Relaxed structures: P63/mmc NbSe2(0001) on P6/mmm ZrB2(10-11)

7 cells of NbSe2(0001) on 5 of ZrB2(10-11), with [1-540] along [10-1-2]; the film is strained by −0.4% and −2.2% in the plane and +1.0% along its normal. The learned potential PET-MAD placed the film on the substrate, for up to three pairs of terminations. DFT then relaxed up to 6 Å on each side of the interface, with the rest of the substrate held and the rest of the film rigid, and the same atoms of each slab alone.

The interface (60 B, 14 Nb, 28 Se and 30 Zr atoms), relaxed in r2SCAN+rVV10:
132
Lattice="0 8.965 0 -7.9114 -4.4825 0 0 0 38.4" pbc="T T F"
B -7.91 -2.013 7.651
B -4.745 -2.013 7.651
B -6.328 2.47 7.651
B -3.163 2.47 7.651
B -1.581 6.952 7.651
Zr -4.746 0.571 7.898
Zr -1.582 0.571 7.898
Zr -6.329 5.054 7.898
Zr -3.164 5.054 7.898
Zr 0.001 5.054 7.898
B -6.327 -1.402 8.128
B -3.163 -1.402 8.128
B -7.91 3.08 8.128
B -4.745 3.08 8.128
B -1.581 3.08 8.128
B -6.329 -0.256 9.677
B -3.164 -0.256 9.677
B -4.746 4.227 9.677
B -1.582 4.227 9.677
B 0.001 8.71 9.677
Zr -4.747 -2.218 10.073
Zr -6.33 2.265 10.073
Zr -3.165 2.265 10.073
Zr 0 2.265 10.073
Zr -1.583 6.747 10.073
B -4.747 0.307 10.382
B -1.583 0.307 10.382
B -6.329 4.79 10.382
B -3.165 4.79 10.382
B 0 4.79 10.382
B -6.329 -3.06 11.852
B -4.746 1.422 11.852
B -1.582 1.422 11.852
B -3.164 5.905 11.852
B 0 5.905 11.852
Zr -6.329 -0.533 12.207
Zr -3.164 -0.533 12.207
Zr -4.747 3.949 12.207
Zr -1.582 3.949 12.207
Zr 0 8.432 12.207
B -4.747 -2.506 12.564
B -6.329 1.976 12.564
B -3.165 1.976 12.564
B 0 1.976 12.564
B -1.582 6.459 12.564
B -4.747 -1.389 14.01
B -6.329 3.093 14.01
B -3.165 3.093 14.01
B 0 3.093 14.01
B -1.582 7.576 14.01
Zr -6.332 -3.352 14.377
Zr -7.91 1.128 14.361
Zr -4.74 1.124 14.366
Zr -1.583 1.129 14.38
Zr -3.163 5.616 14.369
B -6.327 -0.829 14.73
B -3.161 -0.827 14.731
B -4.743 3.663 14.715
B -1.581 3.655 14.726
B -0.002 8.145 14.722
B -6.331 0.283 16.192
B -3.166 0.276 16.229
B -0.002 0.285 16.221
B -4.747 4.772 16.19
B -1.581 4.773 16.176
Zr -4.744 -1.66 16.538
Zr -6.326 2.816 16.475
Zr -3.165 2.8 16.525
Zr -0.006 2.802 16.541
Zr -1.577 7.311 16.529
B -4.747 0.839 16.908
B -1.582 0.847 16.933
B -6.319 5.34 16.907
B -3.151 5.337 16.893
B 0 5.325 16.889
B -7.91 1.987 18.322
B -4.773 1.975 18.322
B -6.327 -2.499 18.358
B -1.598 1.974 18.367
B -3.157 6.463 18.353
Zr -6.352 0.064 18.723
Zr -4.737 4.487 18.684
Zr -1.61 4.513 18.674
Zr -7.855 -4.444 18.775
Zr -3.154 0.03 18.84
B -6.321 2.513 18.831
B -1.556 6.958 18.929
B -4.737 -2.014 18.976
B -3.179 2.497 19.012
B -0.009 2.501 19.033
Se -1.294 7.954 20.923
Se -4.654 -1.544 21.02
Se -3.471 1.785 21.083
Se -0.081 2.345 21.131
Se -5.758 4.19 21.139
Se -6.901 1.013 21.198
Se -2.337 4.818 21.227
Nb -7.651 -4.138 22.746
Nb -3.102 -0.26 22.704
Nb -6.45 -0.933 22.807
Nb -5.369 2.276 22.821
Nb -1.955 2.877 22.842
Nb -4.227 5.521 22.815
Nb -0.855 6.165 22.843
Se -1.253 8.095 24.431
Se -4.566 -1.523 24.451
Se -6.878 1.002 24.491
Se -3.485 1.616 24.461
Se -0.052 2.261 24.463
Se -5.767 4.23 24.454
Se -2.359 4.847 24.496
Se -6.103 -2.819 27.488
Se -4.973 0.383 27.488
Se -1.583 1.023 27.488
Se -7.234 2.944 27.488
Se -3.843 3.585 27.488
Se -0.452 4.225 27.488
Se -2.713 6.786 27.488
Nb -7.614 -4.09 29.153
Nb -6.484 -0.888 29.153
Nb -3.093 -0.248 29.153
Nb -5.354 2.314 29.153
Nb -1.963 2.954 29.153
Nb -4.224 5.516 29.153
Nb -0.833 6.156 29.153
Se -6.105 -2.816 30.839
Se -4.975 0.386 30.839
Se -1.585 1.026 30.839
Se -7.236 2.947 30.839
Se -3.845 3.588 30.839
Se -0.454 4.228 30.839
Se -2.715 6.79 30.839

The strained slab of P63/mmc NbSe2(0001) alone (14 Nb and 28 Se atoms), relaxed in r2SCAN+rVV10:
42
Lattice="0 8.965 0 -7.9114 -4.4825 0 0 0 23.04" pbc="T T F"
Se -4.63 -1.579 6.665
Se -6.892 0.982 6.665
Se -3.501 1.624 6.665
Se -0.109 2.264 6.667
Se -5.76 4.184 6.667
Se -2.371 4.825 6.668
Se -1.241 8.027 6.667
Nb -7.646 -4.144 8.356
Nb -6.514 -0.943 8.356
Nb -3.129 -0.299 8.356
Nb -5.39 2.257 8.356
Nb -1.997 2.898 8.356
Nb -4.26 5.464 8.356
Nb -0.865 6.103 8.356
Se -4.63 -1.567 10.027
Se -6.892 0.993 10.027
Se -3.501 1.636 10.027
Se -0.11 2.275 10.025
Se -5.761 4.195 10.025
Se -2.371 4.837 10.024
Se -1.241 8.039 10.025
Se -6.134 -2.818 12.991
Se -5.004 0.384 12.991
Se -1.613 1.024 12.991
Se -7.264 2.945 12.991
Se -3.873 3.586 12.991
Se -0.483 4.226 12.991
Se -2.743 6.788 12.991
Nb -7.645 -4.089 14.656
Nb -6.515 -0.887 14.656
Nb -3.124 -0.247 14.656
Nb -5.384 2.315 14.656
Nb -1.994 2.955 14.656
Nb -4.254 5.517 14.656
Nb -0.864 6.157 14.656
Se -6.136 -2.815 16.342
Se -5.006 0.387 16.342
Se -1.615 1.027 16.342
Se -7.266 2.948 16.342
Se -3.876 3.589 16.342
Se -0.485 4.229 16.342
Se -2.745 6.791 16.342
